Relaxed crystal structures

LuAlO3 (P63cm), relaxed in HSE06:
{"group": "P6_3cm", "cell": {"a": 5.833, "c": 11.432}, "sites": [["Lu", "2a", 0, 0, 0.27], ["Lu", "4b", "1/3", "2/3", 0.2275], ["Al", "6c", 0.3345, 0, -0.0056], ["O", "6c", 0.3064, 0, 0.1528], ["O", "6c", 0.6405, 0, 0.3366], ["O", "2a", 0, 0, 0.4745], ["O", "4b", "1/3", "2/3", 0.0095]]}

Hf3GeO8 (P-43m), relaxed in HSE06:
{"group": "P-43m", "cell": {"a": 5.034}, "sites": [["Hf", "3c", 0, 0.5, 0.5], ["Ge", "1a", 0, 0, 0], ["O", "4e", 0.2042, 0.2042, 0.2042], ["O", "4e", 0.7, 0.7, 0.7]]}

Hf3GeO7 (R3m), relaxed in HSE06:
{"group": "R3m", "cell": {"a": 7.253, "c": 8.28}, "sites": [["Ge", "3a", 0, 0, 0.035], ["Hf", "9b", 0.1735, 0.347, 0.3378], ["O", "9b", 0.2742, 0.1371, 0.9343], ["O", "3a", 0, 0, 0.7009], ["O", "9b", 0.589, 0.7945, 0.0888]]}

GeO (P4/nmm), relaxed in HSE06:
{"group": "P4/nmm", "origin": 1, "cell": {"a": 3.561, "c": 4.501}, "sites": [["Ge", "2c", 0, 0.5, 0.2279], ["O", "2a", 0, 0, 0]]}

Hf5Ge3O16 (P31), relaxed in HSE06:
{"group": "P3_1", "cell": {"a": 7.088, "c": 17.301}, "sites": [["Ge", "3a", -0.0024, 0.6392, 0], ["Ge", "3a", 0.6861, -0.003, 0.168], ["Ge", "3a", 0.1811, 0.008, 0.17], ["Hf", "3a", 0.5081, 0.6494, -0.0039], ["Hf", "3a", 0.0015, 0.1452, 0.004], ["Hf", "3a", 0.5003, 0.1443, 0.0077], ["Hf", "3a", 0.6891, 0.4961, 0.1661], ["Hf", "3a", 0.1743, 0.4946, 0.1661], ["O", "3a", -0.0111, 0.6058, 0.1012], ["O", "3a", 0.2682, 0.7739, 0.9632], ["O", "3a", 0.8719, 0.7963, 0.9814], ["O", "3a", 0.8742, 0.3672, 0.9633], ["O", "3a", 0.6621, -0.0257, 0.0189], ["O", "3a", 0.6008, 0.4507, 0.048], ["O", "3a", 0.222, 0.4528, 0.0515], ["O", "3a", 0.2033, 0.0316, 0.0656], ["O", "3a", 0.7, 0.0119, 0.271], ["O", "3a", 0.9505, 0.1531, 0.1286], ["O", "3a", 0.5832, 0.1599, 0.1308], ["O", "3a", 0.5395, 0.713, 0.1434], ["O", "3a", 0.3338, 0.2968, 0.189], ["O", "3a", 0.29, 0.8428, 0.2095], ["O", "3a", 0.9144, 0.8331, 0.2096], ["O", "3a", 0.8899, 0.4158, 0.2249]]}

LuAlO3 (R-3), relaxed in HSE06:
{"group": "R-3", "cell": {"a": 17.201, "c": 10.554}, "sites": [["Lu", "18f", -0.0052, 0.1221, 0.2381], ["Lu", "18f", -0.0004, 0.6215, 0.2575], ["Lu", "3b", 0, 0, 0.5], ["Lu", "9e", 0.5, 0, 0], ["Al", "3a", 0, 0, 0], ["Al", "9d", 0.5, 0, 0.5], ["Al", "18f", 0.8311, 0.0436, 0.4096], ["Al", "18f", 0.7961, 0.9611, 0.0765], ["O", "18f", 0.0866, 0.09, 0.1085], ["O", "18f", 0.8452, 0.2855, 0.7576], ["O", "18f", 0.2846, 0.0273, 0.6192], ["O", "18f", 0.7798, 0.5867, 0.4959], ["O", "18f", 0.9957, 0.9002, 0.3651], ["O", "18f", 0.5739, 0.7252, 0.7504], ["O", "18f", 0.2331, 0.9577, 0.8796], ["O", "18f", 0.1895, 0.4031, 0.9856]]}

Lu5Al3O12 (Ia-3d), relaxed in HSE06:
{"group": "Ia-3d", "cell": {"a": 12.428}, "sites": [["Lu", "24c", 0.125, 0, 0.25], ["Lu", "16a", 0, 0, 0], ["Al", "24d", 0.375, 0, 0.25], ["O", "96h", -0.0311, 0.0609, 0.1616]]}

Lu17Al15O48 (R-3), relaxed in HSE06:
{"group": "R-3", "cell": {"a": 17.278, "c": 10.638}, "sites": [["Lu", "18f", -0.0045, 0.1244, 0.245], ["Lu", "18f", -0.0014, 0.6225, 0.2548], ["Lu", "3b", 0, 0, 0.5], ["Lu", "9e", 0.5, 0, 0], ["Lu", "3a", 0, 0, 0], ["Al", "9d", 0.5, 0, 0.5], ["Al", "18f", 0.8314, 0.0439, 0.4102], ["Al", "18f", 0.7908, 0.9595, 0.081], ["O", "18f", 0.0956, 0.0979, 0.1252], ["O", "18f", 0.8461, 0.2855, 0.7576], ["O", "18f", 0.2831, 0.0272, 0.6207], ["O", "18f", 0.7797, 0.5896, 0.496], ["O", "18f", 0.9944, 0.8997, 0.3701], ["O", "18f", 0.5738, 0.7259, 0.7477], ["O", "18f", 0.238, 0.9585, 0.8794], ["O", "18f", 0.1901, 0.4035, 0.9846]]}

Lu9Al7O24 (R-3c), relaxed in HSE06:
{"group": "R-3c", "cell": {"a": 17.487, "c": 10.551}, "sites": [["Lu", "18e", 0.1224, 0, 0.25], ["Lu", "18e", 0.6258, 0, 0.25], ["Lu", "18d", 0.5, 0, 0], ["Al", "6b", 0, 0, 0], ["Al", "36f", 0.8367, 0.0397, 0.4214], ["O", "36f", 0.0866, 0.0901, 0.1147], ["O", "36f", 0.8459, 0.2851, 0.7494], ["O", "36f", 0.2768, 0.0282, 0.6185], ["O", "36f", 0.7804, 0.5869, 0.4965]]}

Hf2GeO6 (P321), relaxed in HSE06:
{"group": "P321", "cell": {"a": 8.59, "c": 4.771}, "sites": [["Hf", "3e", 0.3727, 0, 0], ["Hf", "3f", 0.7079, 0, 0.5], ["Ge", "1a", 0, 0, 0], ["Ge", "2d", "1/3", "2/3", 0.4985], ["O", "6g", 0.1195, 0.9095, 0.7833], ["O", "6g", 0.4224, 0.5465, 0.7221], ["O", "6g", 0.2325, 0.7766, 0.2757]]}

Hf7Ge2O18 (P321), relaxed in HSE06:
{"group": "P321", "cell": {"a": 8.727, "c": 4.762}, "sites": [["Hf", "3e", 0.3742, 0, 0], ["Hf", "3f", 0.6971, 0, 0.5], ["Hf", "1a", 0, 0, 0], ["Ge", "2d", "1/3", "2/3", 0.4935], ["O", "6g", 0.1305, 0.9026, 0.7705], ["O", "6g", 0.4249, 0.55, 0.7185], ["O", "6g", 0.2313, 0.7733, 0.2696]]}

LuAlO3 (R-3), relaxed in PBEsol:
{"group": "R-3", "cell": {"a": 17.149, "c": 10.517}, "sites": [["Lu", "18f", -0.0046, 0.1225, 0.2392], ["Lu", "18f", -0.0004, 0.6221, 0.2566], ["Lu", "3b", 0, 0, 0.5], ["Lu", "9e", 0.5, 0, 0], ["Al", "3a", 0, 0, 0], ["Al", "9d", 0.5, 0, 0.5], ["Al", "18f", 0.8314, 0.0436, 0.41], ["Al", "18f", 0.7959, 0.9612, 0.0769], ["O", "18f", 0.0869, 0.0896, 0.1099], ["O", "18f", 0.8448, 0.2858, 0.7559], ["O", "18f", 0.285, 0.0274, 0.6195], ["O", "18f", 0.7794, 0.5874, 0.4958], ["O", "18f", 0.9966, 0.9013, 0.3648], ["O", "18f", 0.5735, 0.725, 0.7514], ["O", "18f", 0.2348, 0.9583, 0.8784], ["O", "18f", 0.1886, 0.4031, 0.9863]]}

LuAlO3 (I41/a), relaxed in HSE06:
{"group": "I4_1/a", "origin": 2, "cell": {"a": 12.157, "c": 12.19}, "sites": [["Lu", "16f", 0.1246, -0.0059, 0.7607], ["Lu", "8e", 0, 0.25, 0.8795], ["Lu", "8d", 0, 0, 0.5], ["Al", "8c", 0, 0, 0], ["Al", "4a", 0, 0.25, 0.125], ["Al", "4b", 0, 0.25, 0.625], ["Al", "16f", 0.3748, -0.0085, 0.7435], ["O", "16f", 0.965, 0.0489, 0.8551], ["O", "16f", 0.1451, 0.9734, 0.9459], ["O", "16f", 0.0474, 0.1483, 0.0323], ["O", "16f", 0.9738, 0.9364, 0.6657], ["O", "16f", 0.1666, 0.0331, 0.5574], ["O", "16f", 0.0665, 0.8353, 0.4719]]}

LuAlO3 (C2/c), relaxed in HSE06:
{"group": "C2/c", "cell": {"a": 9.884, "b": 9.289, "c": 5.467, "beta": 101.58}, "sites": [["Lu", "4e", 0, 0.9018, 0.25], ["Lu", "4e", 0, 0.3036, 0.25], ["Al", "8f", 0.2983, 0.0904, 0.2122], ["O", "8f", 0.1159, 0.1001, 0.1401], ["O", "8f", 0.3798, 0.2373, 0.3749], ["O", "8f", 0.3532, 0.0561, 0.9235]]}
